Crystal record: Hf3Cr5 (Cmmm)

This crystal was derived from V3Cr5 (Cmmm; itself a constructed crystal) by replacing V by Hf.

How was it computed?
We optimised the atoms and lattice with plane-wave PBEsol in VASP, keeping the symmetry. For comparison we relaxed it with the machine-learned potential PET-OMat-S.

Computing times, on virtual CPUs of a shared AMD EPYC server
Method | k-points | One run
PBEsol (VASP) | 8×8×9 | 3.7 min on 16 CPUs
MGGAC (VASP) | 8×8×9 | 12 min on 8 CPUs
PET-OMat-S | n/a | under 1 s on 1 CPU
One run is the wall time to compute the 8-atom cell from scratch, at fixed geometry with those k-points, plus any analysis of its bands, orbitals and charges, which differs between methods.

The spins were started parallel, and another order may lie lower.

What does the calculation predict?
Property | Method and value
Formation energy (eV/atom) | PET-OMat-S gives 0.196
Volume per atom (Å³) | PET-OMat-S gives 16.09
Bulk modulus (GPa) | PET-OMat-S gives 109

What is known of its stability?
At 0 K, PET-OMat-S finds no imaginary vibration in a supercell of 64 atoms. In PBEsol it is unstable against its elements.

Where are the atoms?
data_Hf3Cr5
_symmetry_space_group_name_H-M 'Cmmm'
_symmetry_Int_Tables_number 65
_cell_length_a 6.267
_cell_length_b 8.845
_cell_length_c 4.339
_cell_angle_alpha 90
_cell_angle_beta 90
_cell_angle_gamma 90
loop_
_atom_site_label
_atom_site_fract_x
_atom_site_fract_y
_atom_site_fract_z
Hf1 0 0 0
Hf2 0 0.2485 0.5
Cr1 0 0.5 0
Cr2 0.25 0.25 0
Cr3 0.2726 0 0.5